Relaxed structures from a DFT study of an adlayer of N(CH3)3 on Al/Rh-terminated RhAl(110)

They can include metastable forms and reference structures, such as a clean host or a free molecule. Learned potentials proposed many of the starting structures, and made any amorphous part.

A slab (Al32C3H9NRh32), relaxed in rev-vdW-DF2 with the first 32 atoms held:
77
Lattice="10.3569 0 0 -3.4523 9.7646 0 0 0 25" pbc="T T F"
Rh 0.863 1.221 6
Al 3.452 1.221 6
Rh 6.042 1.221 6
Al 8.631 1.221 6
Al 0 3.662 6
Rh 2.589 3.662 6
Al 5.178 3.662 6
Rh 7.768 3.662 6
Rh -0.863 6.103 6
Al 1.726 6.103 6
Rh 4.315 6.103 6
Al 6.905 6.103 6
Al -1.726 8.544 6
Rh 0.863 8.544 6
Al 3.452 8.544 6
Rh 6.042 8.544 6
Al 0 0 8.114
Rh 2.589 0 8.114
Al 5.178 0 8.114
Rh 7.768 0 8.114
Rh -0.863 2.441 8.114
Al 1.726 2.441 8.114
Rh 4.315 2.441 8.114
Al 6.905 2.441 8.114
Al -1.726 4.882 8.114
Rh 0.863 4.882 8.114
Al 3.452 4.882 8.114
Rh 6.042 4.882 8.114
Rh -2.589 7.324 8.114
Al 0 7.324 8.114
Rh 2.589 7.324 8.114
Al 5.179 7.324 8.114
Rh 0.866 1.225 10.191
Rh 6.045 1.219 10.183
Al 8.632 1.22 10.244
Rh 2.586 3.657 10.192
Al 5.176 3.662 10.243
Rh 7.765 3.663 10.181
Rh -0.865 6.104 10.182
Al 1.728 6.102 10.244
Rh 4.317 6.106 10.187
Al 6.904 6.103 10.247
Al -1.727 8.546 10.243
Rh 0.866 8.541 10.182
Rh 6.04 8.542 10.187
Al 3.446 1.225 10.251
Al 0.007 3.657 10.253
Al 3.452 8.544 10.251
Rh 2.587 0.008 12.246
Rh -0.859 2.437 12.246
Rh 4.307 2.439 12.245
Rh 0.869 4.881 12.246
Rh 7.767 0.003 12.256
Rh 6.041 4.881 12.253
Rh -2.588 7.325 12.252
Rh 2.587 7.324 12.257
Al 0.001 0.007 12.401
Al 5.177 0 12.421
Al 6.904 2.442 12.43
Al -1.727 4.882 12.407
Al 3.447 4.88 12.401
Al 0 7.326 12.429
Al 5.178 7.325 12.444
Al 1.721 2.442 12.805
N 1.725 2.449 15.009
H 2.256 0.399 15.109
H 3.838 2.301 15.093
H 0.817 4.359 15.125
H 0.502 0.73 15.204
H -0.317 2.984 15.152
H 3.197 3.963 15.2
C 1.494 1.079 15.52
C 3.034 2.924 15.513
C 0.657 3.342 15.515
H 1.545 1.075 16.624
H 3.055 2.87 16.617
H 0.667 3.357 16.62

A slab (Al32C3H9NRh32), relaxed in rev-vdW-DF2 with the first 32 atoms held:
77
Lattice="10.3569 0 0 -3.4523 9.7646 0 0 0 25" pbc="T T F"
Rh 0.863 1.221 6
Al 3.452 1.221 6
Rh 6.042 1.221 6
Al 8.631 1.221 6
Al 0 3.662 6
Rh 2.589 3.662 6
Al 5.178 3.662 6
Rh 7.768 3.662 6
Rh -0.863 6.103 6
Al 1.726 6.103 6
Rh 4.315 6.103 6
Al 6.905 6.103 6
Al -1.726 8.544 6
Rh 0.863 8.544 6
Al 3.452 8.544 6
Rh 6.042 8.544 6
Al 0 0 8.114
Rh 2.589 0 8.114
Al 5.178 0 8.114
Rh 7.768 0 8.114
Rh -0.863 2.441 8.114
Al 1.726 2.441 8.114
Rh 4.315 2.441 8.114
Al 6.905 2.441 8.114
Al -1.726 4.882 8.114
Rh 0.863 4.882 8.114
Al 3.452 4.882 8.114
Rh 6.042 4.882 8.114
Rh -2.589 7.324 8.114
Al 0 7.324 8.114
Rh 2.589 7.324 8.114
Al 5.179 7.324 8.114
Rh 0.86 1.224 10.182
Al 3.453 1.219 10.243
Rh 6.043 1.223 10.187
Al -0.002 3.663 10.244
Rh 2.591 3.66 10.182
Al 5.179 3.661 10.247
Rh 7.766 3.659 10.187
Rh -0.86 6.108 10.192
Rh 4.318 6.101 10.181
Al 6.907 6.102 10.243
Rh 0.86 8.54 10.191
Al 3.451 8.545 10.244
Rh 6.038 8.545 10.183
Al 8.631 1.22 10.251
Al 1.719 6.108 10.253
Al -1.72 8.54 10.25
Rh 0.857 4.884 12.246
Rh -2.581 7.325 12.245
Rh 2.585 7.328 12.246
Rh -0.861 9.757 12.245
Rh -0.861 2.44 12.256
Rh 4.314 2.44 12.252
Rh 6.042 4.883 12.252
Rh 4.316 9.762 12.256
Al 0.002 0 12.421
Al 1.727 2.439 12.429
Al 6.905 2.44 12.444
Al -1.721 4.885 12.4
Al 3.453 4.883 12.407
Al 5.179 7.323 12.43
Al 1.725 9.758 12.401
Al 0.006 7.324 12.804
N 0 7.316 15.007
H 0.873 5.39 15.121
H -2.109 7.505 15.091
H -0.491 9.376 15.108
H -1.5 5.83 15.196
H 2.032 6.744 15.153
H 1.256 9.011 15.201
C 1.051 6.403 15.513
C -1.317 6.867 15.51
C 0.257 8.682 15.519
H 1.039 6.386 16.618
H -1.337 6.921 16.614
H 0.207 8.686 16.622

A slab (Al32C3H9NRh32), relaxed in rev-vdW-DF2 with the first 32 atoms held:
77
Lattice="10.3569 0 0 -3.4523 9.7646 0 0 0 25" pbc="T T F"
Rh 0.863 1.221 6
Al 3.452 1.221 6
Rh 6.042 1.221 6
Al 8.631 1.221 6
Al 0 3.662 6
Rh 2.589 3.662 6
Al 5.178 3.662 6
Rh 7.768 3.662 6
Rh -0.863 6.103 6
Al 1.726 6.103 6
Rh 4.315 6.103 6
Al 6.905 6.103 6
Al -1.726 8.544 6
Rh 0.863 8.544 6
Al 3.452 8.544 6
Rh 6.042 8.544 6
Al 0 0 8.114
Rh 2.589 0 8.114
Al 5.178 0 8.114
Rh 7.768 0 8.114
Rh -0.863 2.441 8.114
Al 1.726 2.441 8.114
Rh 4.315 2.441 8.114
Al 6.905 2.441 8.114
Al -1.726 4.882 8.114
Rh 0.863 4.882 8.114
Al 3.452 4.882 8.114
Rh 6.042 4.882 8.114
Rh -2.589 7.324 8.114
Al 0 7.324 8.114
Rh 2.589 7.324 8.114
Al 5.179 7.324 8.114
Rh 0.892 1.2 10.198
Rh 6.041 1.223 10.181
Al 8.63 1.223 10.246
Al -0.003 3.662 10.246
Rh 2.592 3.661 10.182
Al 5.184 3.668 10.247
Rh 7.77 3.66 10.184
Rh -0.866 6.103 10.181
Al 1.727 6.103 10.245
Rh 4.313 6.105 10.182
Al 6.9 6.096 10.247
Al 3.453 8.543 10.245
Rh 6.043 8.542 10.181
Rh 0.833 8.565 10.202
Al 3.45 1.218 10.287
Al -1.724 8.547 10.287
Rh -0.856 2.436 12.248
Rh 2.58 7.33 12.244
Rh 7.768 0 12.254
Rh 4.333 2.466 12.258
Rh 0.863 4.882 12.254
Rh 6.041 4.883 12.259
Rh 7.749 7.299 12.258
Rh 2.59 0 12.436
Al 5.205 0.013 12.367
Al 1.72 2.467 12.364
Al 3.458 4.903 12.448
Al -0.004 7.294 12.366
Al 5.161 7.311 12.449
Al 6.878 9.761 12.363
Al 6.921 2.455 12.454
Al 8.624 4.863 12.455
N -0.856 9.764 14.848
H 3.71 1.802 14.983
H -2.305 8.22 14.999
H 0.488 0.118 15.072
H 1.935 2.004 15.078
H 0.116 7.885 15.07
H 1.209 9.296 15.061
C 2.781 1.369 15.38
C 0.232 8.926 15.4
C -2.132 9.235 15.384
H 2.824 1.342 16.487
H 0.203 8.955 16.507
H -2.097 9.213 16.491

A slab (Al32C3H9NRh32), relaxed in rev-vdW-DF2 with the first 32 atoms held:
77
Lattice="10.3569 0 0 -3.4523 9.7646 0 0 0 25" pbc="T T F"
Rh 0.863 1.221 6
Al 3.452 1.221 6
Rh 6.042 1.221 6
Al 8.631 1.221 6
Al 0 3.662 6
Rh 2.589 3.662 6
Al 5.178 3.662 6
Rh 7.768 3.662 6
Rh -0.863 6.103 6
Al 1.726 6.103 6
Rh 4.315 6.103 6
Al 6.905 6.103 6
Al -1.726 8.544 6
Rh 0.863 8.544 6
Al 3.452 8.544 6
Rh 6.042 8.544 6
Al 0 0 8.114
Rh 2.589 0 8.114
Al 5.178 0 8.114
Rh 7.768 0 8.114
Rh -0.863 2.441 8.114
Al 1.726 2.441 8.114
Rh 4.315 2.441 8.114
Al 6.905 2.441 8.114
Al -1.726 4.882 8.114
Rh 0.863 4.882 8.114
Al 3.452 4.882 8.114
Rh 6.042 4.882 8.114
Rh -2.589 7.324 8.114
Al 0 7.324 8.114
Rh 2.589 7.324 8.114
Al 5.179 7.324 8.114
Rh 0.866 1.221 10.181
Al 3.457 1.227 10.247
Rh 6.044 1.219 10.182
Al 8.63 1.221 10.245
Al 0.003 3.661 10.246
Rh 2.587 3.664 10.184
Al 5.174 3.655 10.248
Rh 7.765 3.662 10.181
Rh -0.892 6.123 10.199
Al 1.727 6.1 10.246
Rh 4.316 6.1 10.181
Rh 0.862 8.546 10.181
Al 3.452 8.545 10.245
Rh 6.071 8.523 10.201
Al 6.907 6.106 10.287
Al -1.728 8.541 10.287
Rh 0.856 4.887 12.248
Rh 4.325 9.758 12.243
Rh 2.608 0.025 12.257
Rh -0.863 2.441 12.254
Rh 4.316 2.441 12.259
Rh 6.025 4.857 12.258
Rh 2.589 7.323 12.254
Al 0.004 0.029 12.366
Al 5.196 0.012 12.449
Al 6.899 2.42 12.448
Al 8.637 4.856 12.363
Rh -2.589 7.324 12.436
Al 0.027 7.326 12.364
Al 5.152 7.31 12.366
Al 1.734 2.46 12.455
Al 3.437 4.869 12.455
N 7.759 7.325 14.849
H 6.728 5.475 14.993
H -1.22 8.934 14.99
H -1.846 5.353 15.075
H -0.487 7.304 15.078
H 5.673 7.69 15.062
H 6.694 9.155 15.065
C 7.64 5.949 15.383
C -1.349 7.915 15.383
C 6.631 8.11 15.399
H 7.603 5.975 16.49
H -1.387 7.945 16.49
H 6.662 8.086 16.506

A slab (Al32C3H9NRh32), relaxed in rev-vdW-DF2 with the first 32 atoms held:
77
Lattice="10.3569 0 0 -3.4523 9.7646 0 0 0 25" pbc="T T F"
Rh 0.863 1.221 6
Al 3.452 1.221 6
Rh 6.042 1.221 6
Al 8.631 1.221 6
Al 0 3.662 6
Rh 2.589 3.662 6
Al 5.178 3.662 6
Rh 7.768 3.662 6
Rh -0.863 6.103 6
Al 1.726 6.103 6
Rh 4.315 6.103 6
Al 6.905 6.103 6
Al -1.726 8.544 6
Rh 0.863 8.544 6
Al 3.452 8.544 6
Rh 6.042 8.544 6
Al 0 0 8.114
Rh 2.589 0 8.114
Al 5.178 0 8.114
Rh 7.768 0 8.114
Rh -0.863 2.441 8.114
Al 1.726 2.441 8.114
Rh 4.315 2.441 8.114
Al 6.905 2.441 8.114
Al -1.726 4.882 8.114
Rh 0.863 4.882 8.114
Al 3.452 4.882 8.114
Rh 6.042 4.882 8.114
Rh -2.589 7.324 8.114
Al 0 7.324 8.114
Rh 2.589 7.324 8.114
Al 5.179 7.324 8.114
Rh 0.86 1.22 10.181
Al 3.454 1.22 10.245
Rh 6.039 1.222 10.182
Al 8.626 1.214 10.248
Rh 2.56 3.683 10.202
Al 5.179 3.661 10.245
Rh 7.769 3.659 10.181
Rh -0.834 6.082 10.199
Rh 4.314 6.106 10.181
Al 6.904 6.105 10.246
Al -1.729 8.544 10.246
Rh 0.866 8.543 10.182
Rh 6.044 8.542 10.184
Al 3.458 8.551 10.247
Al 0.002 3.665 10.287
Al 1.724 6.1 10.286
Rh 4.306 2.448 12.244
Rh -2.581 7.319 12.248
Rh 2.589 0 12.254
Rh 7.768 0.001 12.259
Rh 9.475 2.417 12.258
Rh 6.042 4.882 12.254
Rh 2.608 7.349 12.257
Al 5.185 0.021 12.447
Al 1.722 2.412 12.366
Al 6.887 2.429 12.449
Rh 0.864 4.883 12.437
Al 3.48 4.895 12.367
Al 8.605 4.879 12.362
Al -0.007 7.349 12.364
Al 5.195 7.337 12.453
Al 6.898 9.746 12.456
N 0.873 4.884 14.848
H -0.628 3.393 15.007
H 2.05 6.648 14.977
H 1.77 2.97 15.074
H 2.92 4.336 15.056
H -1.23 5.079 15.07
H 0.285 6.912 15.08
C 1.93 4.007 15.4
C -0.421 4.404 15.386
C 1.108 6.248 15.379
H 1.905 4.04 16.507
H -0.387 4.387 16.494
H 1.157 6.219 16.485

A slab (Al32C6H18N2Rh32), relaxed in rev-vdW-DF2 with the first 32 atoms held:
90
Lattice="10.3569 0 0 -3.4523 9.7646 0 0 0 25" pbc="T T F"
Rh 0.863 1.221 6
Al 3.452 1.221 6
Rh 6.042 1.221 6
Al 8.631 1.221 6
Al 0 3.662 6
Rh 2.589 3.662 6
Al 5.178 3.662 6
Rh 7.768 3.662 6
Rh -0.863 6.103 6
Al 1.726 6.103 6
Rh 4.315 6.103 6
Al 6.905 6.103 6
Al -1.726 8.544 6
Rh 0.863 8.544 6
Al 3.452 8.544 6
Rh 6.042 8.544 6
Al 0 0 8.114
Rh 2.589 0 8.114
Al 5.178 0 8.114
Rh 7.768 0 8.114
Rh -0.863 2.441 8.114
Al 1.726 2.441 8.114
Rh 4.315 2.441 8.114
Al 6.905 2.441 8.114
Al -1.726 4.882 8.114
Rh 0.863 4.882 8.114
Al 3.452 4.882 8.114
Rh 6.042 4.882 8.114
Rh -2.589 7.324 8.114
Al 0 7.324 8.114
Rh 2.589 7.324 8.114
Al 5.179 7.324 8.114
Rh 0.864 1.222 10.176
Al 3.455 1.217 10.239
Rh 6.046 1.227 10.194
Al -0.004 3.662 10.239
Rh 2.588 3.661 10.18
Rh 7.763 3.655 10.191
Rh -0.858 6.109 10.194
Rh 4.316 6.104 10.176
Al 6.907 6.1 10.239
Rh 0.859 8.537 10.191
Al 3.449 8.545 10.239
Rh 6.04 8.543 10.18
Al 8.625 1.225 10.253
Al 5.185 3.658 10.25
Al 1.72 6.107 10.253
Al -1.72 8.54 10.25
Rh 4.32 2.438 12.244
Rh 9.49 2.443 12.249
Rh 0.856 4.88 12.247
Rh 6.045 4.876 12.247
Rh -2.585 7.32 12.244
Rh 2.585 7.325 12.249
Rh -0.859 9.758 12.247
Rh 4.308 9.763 12.247
Al 0.003 0.003 12.394
Al 1.724 2.435 12.425
Al 3.456 4.885 12.395
Al 8.631 4.877 12.376
Al 5.176 7.317 12.425
Al 1.726 9.76 12.377
Al 6.911 2.446 12.777
Al 0.006 7.328 12.777
N 6.896 2.421 15.035
N -0.01 7.298 15.036
H 7.271 0.337 15.092
H 5.039 1.412 15.122
H 0.33 5.208 15.091
H -1.886 6.324 15.118
H 8.718 1.365 15.188
H 4.93 3.184 15.161
H 8.531 3.741 15.201
H 6.921 4.525 15.17
H 1.794 6.211 15.188
H -1.961 8.098 15.164
H 1.647 8.591 15.201
H 0.05 9.4 15.176
C 7.677 1.265 15.524
C 5.505 2.321 15.523
C 0.751 6.129 15.524
C -1.402 7.222 15.523
C 7.492 3.666 15.554
C 0.608 8.532 15.557
H 7.637 1.217 16.629
H 5.49 2.293 16.63
H 0.71 6.08 16.629
H -1.418 7.19 16.63
H 7.475 3.668 16.661
H 0.595 8.532 16.663

A slab (Al32C6H18N2Rh32), relaxed in rev-vdW-DF2 with the first 32 atoms held:
90
Lattice="10.3569 0 0 -3.4523 9.7646 0 0 0 25" pbc="T T F"
Rh 0.863 1.221 6
Al 3.452 1.221 6
Rh 6.042 1.221 6
Al 8.631 1.221 6
Al 0 3.662 6
Rh 2.589 3.662 6
Al 5.178 3.662 6
Rh 7.768 3.662 6
Rh -0.863 6.103 6
Al 1.726 6.103 6
Rh 4.315 6.103 6
Al 6.905 6.103 6
Al -1.726 8.544 6
Rh 0.863 8.544 6
Al 3.452 8.544 6
Rh 6.042 8.544 6
Al 0 0 8.114
Rh 2.589 0 8.114
Al 5.178 0 8.114
Rh 7.768 0 8.114
Rh -0.863 2.441 8.114
Al 1.726 2.441 8.114
Rh 4.315 2.441 8.114
Al 6.905 2.441 8.114
Al -1.726 4.882 8.114
Rh 0.863 4.882 8.114
Al 3.452 4.882 8.114
Rh 6.042 4.882 8.114
Rh -2.589 7.324 8.114
Al 0 7.324 8.114
Rh 2.589 7.324 8.114
Al 5.179 7.324 8.114
Rh 0.863 1.222 10.18
Al 3.456 1.22 10.238
Rh 6.046 1.227 10.191
Al -0.002 3.665 10.239
Rh 2.588 3.661 10.176
Rh 7.763 3.655 10.194
Rh -0.858 6.109 10.191
Rh 4.316 6.104 10.18
Al 6.908 6.101 10.239
Al -1.721 8.539 10.25
Rh 0.858 8.537 10.193
Al 3.45 8.547 10.238
Rh 6.041 8.543 10.176
Al 8.625 1.225 10.253
Al 5.184 3.658 10.25
Al 1.72 6.107 10.253
Rh 7.765 0.002 12.248
Rh -0.864 2.449 12.248
Rh 4.322 2.44 12.246
Rh 0.86 4.886 12.249
Rh 6.045 4.878 12.245
Rh -2.582 7.322 12.247
Rh 2.589 7.33 12.246
Rh -0.858 9.762 12.243
Al 5.183 0.002 12.374
Al 1.73 2.446 12.425
Al -1.722 4.884 12.378
Al 3.451 4.878 12.396
Al 5.184 7.327 12.426
Al 6.903 9.761 12.393
Al 6.902 2.433 12.776
Al -0.002 7.316 12.777
N 6.913 2.442 15.033
N 0.022 7.351 15.035
H 9.014 2.692 15.099
H 7.343 4.508 15.14
H 2.096 7.778 15.086
H 0.256 9.453 15.104
H 6.129 0.492 15.194
H 8.455 1.007 15.18
H 4.907 1.799 15.154
H 5.613 4.104 15.153
H -0.595 5.341 15.204
H 1.681 6.054 15.193
H -1.92 6.547 15.182
H -1.425 8.884 15.164
C 5.893 1.507 15.545
C 8.244 2.029 15.524
C 6.601 3.798 15.526
C 1.386 7.059 15.523
C -0.405 8.68 15.518
C -0.908 6.334 15.56
H 8.274 2.073 16.63
H 6.61 3.814 16.633
H 1.418 7.121 16.628
H -0.374 8.712 16.624
H 5.879 1.521 16.652
H -0.91 6.348 16.667

A slab (Al32C6H18N2Rh32), relaxed in rev-vdW-DF2 with the first 32 atoms held:
90
Lattice="10.3569 0 0 -3.4523 9.7646 0 0 0 25" pbc="T T F"
Rh 0.863 1.221 6
Al 3.452 1.221 6
Rh 6.042 1.221 6
Al 8.631 1.221 6
Al 0 3.662 6
Rh 2.589 3.662 6
Al 5.178 3.662 6
Rh 7.768 3.662 6
Rh -0.863 6.103 6
Al 1.726 6.103 6
Rh 4.315 6.103 6
Al 6.905 6.103 6
Al -1.726 8.544 6
Rh 0.863 8.544 6
Al 3.452 8.544 6
Rh 6.042 8.544 6
Al 0 0 8.114
Rh 2.589 0 8.114
Al 5.178 0 8.114
Rh 7.768 0 8.114
Rh -0.863 2.441 8.114
Al 1.726 2.441 8.114
Rh 4.315 2.441 8.114
Al 6.905 2.441 8.114
Al -1.726 4.882 8.114
Rh 0.863 4.882 8.114
Al 3.452 4.882 8.114
Rh 6.042 4.882 8.114
Rh -2.589 7.324 8.114
Al 0 7.324 8.114
Rh 2.589 7.324 8.114
Al 5.179 7.324 8.114
Rh 0.864 1.222 10.176
Al 3.455 1.218 10.239
Rh 6.047 1.227 10.193
Al -0.004 3.663 10.239
Rh 2.588 3.661 10.18
Al 5.185 3.658 10.25
Rh 7.763 3.655 10.191
Rh -0.858 6.109 10.194
Rh 4.316 6.104 10.176
Al 6.907 6.1 10.239
Al -1.72 8.54 10.25
Rh 0.859 8.537 10.191
Al 3.449 8.545 10.239
Rh 6.04 8.543 10.18
Al 8.625 1.225 10.253
Al 1.72 6.107 10.253
Rh 4.32 2.438 12.244
Rh 9.49 2.443 12.249
Rh 0.856 4.88 12.248
Rh 6.046 4.876 12.247
Rh -2.584 7.321 12.244
Rh 2.586 7.325 12.249
Rh -0.86 9.759 12.246
Rh 4.309 9.763 12.247
Al 0.003 0.003 12.395
Al 1.724 2.436 12.426
Al 3.456 4.885 12.394
Al 8.631 4.878 12.377
Al 5.177 7.318 12.426
Al 1.727 9.76 12.375
Al 6.911 2.445 12.778
Al 0.007 7.328 12.777
N 6.893 2.417 15.036
N -0.003 7.307 15.034
H 7.292 0.338 15.093
H 5.047 1.388 15.12
H 0.468 5.244 15.097
H -1.805 6.207 15.135
H 8.727 1.382 15.189
H 4.918 3.159 15.158
H 8.513 3.754 15.207
H 6.895 4.521 15.169
H 1.867 6.338 15.183
H -2.006 7.972 15.152
H 1.57 8.699 15.202
H -0.072 9.412 15.159
C 7.687 1.27 15.525
C 5.503 2.302 15.521
C 0.832 6.191 15.524
C -1.387 7.144 15.524
C 7.473 3.668 15.556
C 0.533 8.58 15.55
H 7.647 1.222 16.63
H 5.486 2.273 16.628
H 0.799 6.145 16.63
H -1.401 7.127 16.631
H 7.453 3.671 16.663
H 0.512 8.587 16.657

A slab (Al32C6H18N2Rh32), relaxed in rev-vdW-DF2 with the first 32 atoms held:
90
Lattice="10.3569 0 0 -3.4523 9.7646 0 0 0 25" pbc="T T F"
Rh 0.863 1.221 6
Al 3.452 1.221 6
Rh 6.042 1.221 6
Al 8.631 1.221 6
Al 0 3.662 6
Rh 2.589 3.662 6
Al 5.178 3.662 6
Rh 7.768 3.662 6
Rh -0.863 6.103 6
Al 1.726 6.103 6
Rh 4.315 6.103 6
Al 6.905 6.103 6
Al -1.726 8.544 6
Rh 0.863 8.544 6
Al 3.452 8.544 6
Rh 6.042 8.544 6
Al 0 0 8.114
Rh 2.589 0 8.114
Al 5.178 0 8.114
Rh 7.768 0 8.114
Rh -0.863 2.441 8.114
Al 1.726 2.441 8.114
Rh 4.315 2.441 8.114
Al 6.905 2.441 8.114
Al -1.726 4.882 8.114
Rh 0.863 4.882 8.114
Al 3.452 4.882 8.114
Rh 6.042 4.882 8.114
Rh -2.589 7.324 8.114
Al 0 7.324 8.114
Rh 2.589 7.324 8.114
Al 5.179 7.324 8.114
Rh 0.863 1.222 10.179
Al 3.455 1.217 10.242
Rh 6.045 1.227 10.192
Al -0.004 3.662 10.236
Rh 2.588 3.661 10.178
Rh 7.762 3.654 10.193
Rh -0.857 6.111 10.193
Rh 4.317 6.104 10.178
Al 6.908 6.102 10.236
Rh 0.859 8.538 10.192
Al 3.45 8.547 10.242
Rh 6.041 8.543 10.179
Al 8.623 1.222 10.252
Al 5.183 3.656 10.251
Al 1.721 6.109 10.251
Al -1.719 8.542 10.252
Rh 4.32 2.437 12.25
Rh 9.49 2.44 12.245
Rh 0.857 4.878 12.242
Rh 6.047 4.886 12.242
Rh -2.586 7.324 12.244
Rh 2.584 7.328 12.25
Rh 7.762 0.007 12.253
Rh -0.859 9.757 12.253
Al -0.001 -0.001 12.405
Al 5.178 0 12.388
Al 1.731 2.433 12.426
Al -1.726 4.882 12.365
Al 3.452 4.882 12.384
Al 5.173 7.332 12.425
Al 6.9 2.441 12.778
Al 0.003 7.323 12.777
N 6.928 2.534 15.034
H 6.513 4.611 15.046
H 0.399 5.156 15.048
N -0.026 7.231 15.035
H 8.757 3.593 15.136
H -1.851 6.164 15.134
H 6.919 0.429 15.2
H 5.307 1.208 15.217
H 8.916 1.822 15.151
H 5.087 3.558 15.176
H 1.82 6.217 15.176
H -2.017 7.934 15.156
H 1.587 8.566 15.218
H -0.03 9.335 15.197
C 8.315 2.665 15.523
C 6.129 3.685 15.502
C 0.78 6.084 15.503
C -1.412 7.092 15.525
C 6.344 1.291 15.571
C 0.549 8.477 15.571
H 8.329 2.681 16.63
H 6.175 3.759 16.605
H 0.736 6.01 16.607
H -1.426 7.072 16.632
H 6.358 1.306 16.678
H 0.534 8.466 16.678

A slab (Al32C9H27N3Rh32), relaxed in rev-vdW-DF2 with the first 32 atoms held:
103
Lattice="10.3569 0 0 -3.4523 9.7646 0 0 0 25" pbc="T T F"
Rh 0.863 1.221 6
Al 3.452 1.221 6
Rh 6.042 1.221 6
Al 8.631 1.221 6
Al 0 3.662 6
Rh 2.589 3.662 6
Al 5.178 3.662 6
Rh 7.768 3.662 6
Rh -0.863 6.103 6
Al 1.726 6.103 6
Rh 4.315 6.103 6
Al 6.905 6.103 6
Al -1.726 8.544 6
Rh 0.863 8.544 6
Al 3.452 8.544 6
Rh 6.042 8.544 6
Al 0 0 8.114
Rh 2.589 0 8.114
Al 5.178 0 8.114
Rh 7.768 0 8.114
Rh -0.863 2.441 8.114
Al 1.726 2.441 8.114
Rh 4.315 2.441 8.114
Al 6.905 2.441 8.114
Al -1.726 4.882 8.114
Rh 0.863 4.882 8.114
Al 3.452 4.882 8.114
Rh 6.042 4.882 8.114
Rh -2.589 7.324 8.114
Al 0 7.324 8.114
Rh 2.589 7.324 8.114
Al 5.179 7.324 8.114
Rh 0.833 1.241 10.208
Al 3.449 1.225 10.244
Rh 6.042 1.216 10.176
Rh 7.801 3.642 10.19
Rh 2.589 3.667 10.184
Al 5.169 3.669 10.247
Rh -0.858 6.104 10.181
Rh 4.316 6.097 10.182
Al 6.904 6.103 10.236
Al -1.723 8.545 10.246
Rh 0.855 8.549 10.18
Al 3.445 8.532 10.24
Rh 6.042 8.546 10.179
Al 8.632 1.224 10.279
Al 0.002 3.658 10.291
Al 1.737 6.102 10.255
Rh 4.31 2.454 12.249
Rh 6.051 4.878 12.236
Rh 4.295 9.733 12.248
Rh 2.583 0.009 12.252
Al 6.867 2.443 12.338
Rh 0.896 4.897 12.267
Rh -2.586 7.319 12.251
Rh 2.593 7.314 12.256
Rh 9.467 2.426 12.425
Al 1.75 2.47 12.371
Al -1.717 4.906 12.358
Al 0.015 7.335 12.446
Al 5.166 7.3 12.397
Al 6.904 9.733 12.362
Al 1.713 9.75 12.429
Al 3.498 4.92 12.829
H 8.351 0.436 14.93
N 9.282 2.344 14.908
H 7.232 1.816 15.042
H -2.436 7.768 15.04
H -0.706 9.457 15.005
H 0.406 0.843 15.114
H 8.038 4.044 15.08
H -0.571 4.391 15.134
N 3.623 4.939 15.079
H 5.652 5.533 15.098
H 1.014 2.517 15.162
H 3.151 2.875 15.21
H 4.883 3.249 15.17
H 1.525 4.768 15.229
H 4.473 6.87 15.211
H 2.134 6.429 15.277
C 8.211 1.436 15.368
C 0.195 1.858 15.477
C 9.008 3.686 15.457
C 4.694 5.844 15.542
C 3.914 3.577 15.572
C 2.33 5.404 15.621
C -0.365 9.131 16.004
C -2.108 7.486 16.056
H 0.725 9.282 16.051
H 8.032 6.416 16.197
N -0.682 7.726 16.199
H 8.22 1.368 16.476
H 0.144 1.843 16.585
H 8.974 3.65 16.567
H 4.763 5.821 16.647
H 3.936 3.567 16.679
H 2.339 5.364 16.727
H 2.607 0.018 16.776
H -2.712 8.064 16.8
C -0.188 7.246 17.477
H 0.897 7.415 17.547
H -0.38 6.166 17.574
H -0.672 7.761 18.341
